Relaxed point defects in ZrW2O8 (P213)

Each is one defect in a periodic cell, named by the atoms that it adds and removes. Nearby atoms may have rearranged, and its site needn't be the most stable one. Unless it was free, the lattice is the bulk crystal's, which may come from another functional.

One interstitial Ca atom (CaO64W16Zr8, charge +2), loosely relaxed in r2SCAN:
89
Lattice="9.2094 9.2094 0 9.2094 0 -9.2094 0 9.2094 -9.2094" pbc="T T T"
O 16.686 16.739 -18.078
O 14.126 15.584 -16.738
O 12.11 13.456 -16.626
Zr 16.079 16.131 -16.16
Zr 11.454 11.521 -16.089
O 10.796 9.647 -15.591
O 15.467 18.07 -15.626
O 8.776 7.326 -15.515
O 13.33 10.866 -15.316
W 10.011 8.319 -14.626
O 15.625 15.465 -14.272
O 10.977 12.177 -14.162
O 13.725 13.501 -13.995
O 8.996 9.221 -13.566
O 6.335 10.851 -13.481
O 11.067 7.452 -13.421
O 15.625 10.817 -13.4
W 14.679 14.553 -13.025
W 10.64 12.446 -12.432
O 8.925 11.984 -12.113
O 13.422 15.532 -12.146
O 10.957 4.93 -12.02
O 18.184 11.996 -12.04
O 15.627 13.356 -12.04
O 10.901 14.169 -12.04
O 6.836 6.741 -11.654
Zr 6.979 11.525 -11.672
Zr 11.544 16.103 -11.553
Zr 11.563 6.905 -11.507
O 11.686 11.449 -11.468
Zr 16.194 11.476 -11.468
O 2.957 8.825 -11.063
O 12.102 8.813 -11.006
O 16.798 9.529 -10.982
O 9.578 7.363 -10.938
O 7.505 9.485 -10.941
O 14.278 11.004 -10.9
O 9.625 16.651 -10.885
O 5.146 11.04 -10.764
W 7.864 7.728 -10.675
W 3.696 10.142 -10.091
W 12.977 10.081 -10.032
O 7.386 2.867 -9.57
O 7.502 11.917 -9.619
O 12.056 15.551 -9.571
O 12.01 6.276 -9.546
O 9.377 13.99 -9.509
O 9.285 4.818 -9.301
O 13.915 9.103 -8.979
O 4.663 9.165 -8.985
O 7.395 7.629 -8.917
O 2.693 10.965 -8.835
O 11.971 11.018 -8.831
Ca 6.743 9.933 -8.727
W 8.411 13.035 -8.467
W 8.325 3.779 -8.328
W 12.405 5.973 -7.823
W 3.214 6.053 -7.843
O 4.934 6.469 -7.517
O 9.565 12.086 -7.462
O 7.434 14.219 -7.533
O 9.57 2.817 -7.441
O 12.106 13.545 -7.421
O 7.394 5 -7.34
O 6.969 2.378 -6.98
O 6.731 11.583 -7.012
Zr 6.886 6.874 -6.874
O 2.194 7.065 -6.864
Zr 11.528 11.583 -6.919
O 11.404 6.993 -6.825
O 6.265 8.947 -6.527
O 10.909 9.667 -6.475
O 8.784 7.466 -6.42
O 13.448 11.007 -6.318
W 5.946 1.363 -6.015
W 5.858 10.578 -5.857
W 10.062 8.395 -5.496
O 6.441 6.464 -4.964
O 10.998 12.155 -4.948
O 4.58 4.488 -4.723
O 9.058 9.375 -4.506
O 11.035 7.528 -4.221
W 5.535 5.493 -3.713
W 1.459 3.216 -3.211
O 6.435 4.206 -2.764
O 4.271 6.415 -2.819
O 6.902 6.793 -2.378
O 2.56 2.226 -2.261
W 7.9 7.813 -1.375

One interstitial Ca atom (CaO64W16Zr8), loosely relaxed in r2SCAN:
89
Lattice="9.2094 9.2094 0 9.2094 0 -9.2094 0 9.2094 -9.2094" pbc="T T T"
O 16.662 16.693 -18.104
O 14.094 15.606 -16.695
O 12.085 13.476 -16.611
Zr 16.065 16.146 -16.163
Zr 11.433 11.529 -16.081
O 10.785 9.641 -15.58
O 15.49 18.083 -15.637
O 8.771 7.319 -15.53
O 13.315 10.921 -15.326
W 10.008 8.305 -14.63
O 15.633 15.488 -14.27
O 10.98 12.176 -14.13
O 13.738 13.54 -13.957
O 8.999 9.182 -13.541
O 6.328 10.846 -13.497
O 11.084 7.435 -13.449
O 15.656 10.869 -13.409
W 14.708 14.591 -12.995
W 10.654 12.444 -12.401
O 8.962 11.958 -12.058
O 13.435 15.566 -12.132
O 10.96 4.937 -12.029
O 18.193 12.014 -12.05
O 15.632 13.375 -12.013
O 10.905 14.173 -12.015
O 6.859 6.737 -11.673
Zr 6.983 11.453 -11.641
Zr 11.551 16.122 -11.565
Zr 11.606 6.903 -11.53
Zr 16.213 11.485 -11.487
O 11.729 11.457 -11.448
O 2.951 8.825 -11.096
O 12.167 8.822 -11.046
O 7.51 9.516 -10.96
O 16.782 9.525 -10.969
O 9.672 7.389 -10.883
O 14.3 11.02 -10.871
O 9.623 16.662 -10.904
W 7.921 7.721 -10.707
O 5.151 11.029 -10.699
W 3.669 10.139 -10.079
W 12.994 10.087 -10.034
O 7.436 2.89 -9.6
O 12.066 6.264 -9.563
O 7.498 11.975 -9.61
O 12.031 15.535 -9.593
O 9.364 14.044 -9.415
O 9.396 4.8 -9.251
O 4.593 9.116 -8.953
O 13.921 9.104 -8.97
O 7.392 7.635 -8.914
Ca 6.685 9.901 -8.794
O 2.694 10.984 -8.805
O 11.967 11.005 -8.835
W 8.383 13.046 -8.422
W 8.347 3.798 -8.324
W 3.183 6.046 -7.863
W 12.385 5.984 -7.827
O 4.895 6.45 -7.541
O 7.376 14.204 -7.477
O 9.54 2.81 -7.375
O 7.391 5.034 -7.4
O 9.556 12.071 -7.445
O 12.085 13.537 -7.438
O 6.777 11.528 -7.05
O 6.931 2.41 -7.005
Zr 6.865 6.943 -6.965
O 11.353 7.017 -6.873
O 2.162 7.061 -6.885
Zr 11.506 11.578 -6.924
O 6.191 8.928 -6.461
O 10.893 9.662 -6.479
O 8.751 7.511 -6.374
O 13.415 10.982 -6.317
W 5.929 1.38 -6.027
W 5.843 10.595 -5.862
W 10.057 8.4 -5.479
O 6.421 6.367 -5.041
O 11.008 12.136 -4.95
O 4.526 4.4 -4.725
O 9.12 9.388 -4.428
O 11.051 7.476 -4.258
W 5.531 5.425 -3.773
W 1.472 3.221 -3.214
O 6.471 4.181 -2.824
O 4.29 6.39 -2.85
O 6.914 6.8 -2.432
O 2.552 2.228 -2.244
W 7.892 7.802 -1.397

One interstitial Ca atom (CaO64W16Zr8, charge +1, atomic moments summing to 0.9 μB), loosely relaxed in r2SCAN:
89
Lattice="9.2094 9.2094 0 9.2094 0 -9.2094 0 9.2094 -9.2094" pbc="T T T"
O 16.675 16.725 -18.09
O 14.126 15.594 -16.732
O 12.111 13.468 -16.618
Zr 16.08 16.136 -16.16
Zr 11.44 11.533 -16.085
O 10.794 9.651 -15.594
O 15.48 18.071 -15.626
O 8.78 7.328 -15.523
O 13.329 10.896 -15.336
W 10.013 8.321 -14.63
O 15.63 15.478 -14.272
O 10.985 12.176 -14.144
O 13.754 13.514 -13.978
O 9 9.219 -13.566
O 6.324 10.845 -13.488
O 11.077 7.457 -13.434
O 15.638 10.872 -13.41
W 14.701 14.575 -13.006
W 10.643 12.446 -12.415
O 8.937 11.98 -12.096
O 13.417 15.537 -12.147
O 10.953 4.932 -12.028
O 18.188 11.996 -12.037
O 15.635 13.368 -12.021
O 10.898 14.172 -12.025
O 6.827 6.74 -11.668
Zr 6.986 11.465 -11.646
Zr 11.545 16.11 -11.554
Zr 11.582 6.904 -11.519
O 11.696 11.453 -11.45
Zr 16.199 11.481 -11.473
O 2.942 8.828 -11.077
O 12.142 8.816 -11.022
O 16.782 9.521 -10.994
O 9.639 7.386 -10.904
O 7.49 9.506 -10.943
O 14.283 11.012 -10.897
O 9.615 16.646 -10.896
W 7.892 7.71 -10.696
O 5.137 11.035 -10.721
W 3.678 10.138 -10.079
W 12.986 10.084 -10.031
O 7.388 2.876 -9.577
O 12.038 6.27 -9.553
O 7.504 11.943 -9.609
O 12.049 15.551 -9.577
O 9.388 13.992 -9.45
O 9.304 4.825 -9.297
O 4.617 9.136 -8.965
O 13.928 9.112 -8.974
O 7.386 7.638 -8.899
Ca 6.711 9.906 -8.766
O 2.689 10.978 -8.819
O 11.968 11.01 -8.829
W 8.403 13.027 -8.433
W 8.322 3.798 -8.33
W 12.407 5.98 -7.826
W 3.201 6.05 -7.848
O 4.915 6.459 -7.522
O 7.424 14.214 -7.499
O 9.564 2.837 -7.423
O 7.385 5.01 -7.357
O 9.559 12.063 -7.437
O 12.091 13.541 -7.43
O 6.965 2.382 -6.986
O 6.757 11.565 -7.041
Zr 6.883 6.921 -6.933
O 2.182 7.067 -6.871
Zr 11.523 11.578 -6.92
O 11.401 7.006 -6.839
O 6.234 8.949 -6.483
O 10.913 9.663 -6.474
O 8.784 7.473 -6.4
O 13.44 10.995 -6.324
W 5.944 1.367 -6.018
W 5.854 10.603 -5.863
W 10.062 8.398 -5.489
O 6.439 6.405 -5.005
O 11.003 12.142 -4.944
O 4.543 4.448 -4.747
O 9.078 9.383 -4.483
O 11.04 7.512 -4.231
W 5.528 5.449 -3.755
W 1.462 3.216 -3.21
O 6.435 4.174 -2.806
O 4.277 6.397 -2.845
O 6.901 6.782 -2.395
O 2.554 2.231 -2.247
W 7.889 7.804 -1.389
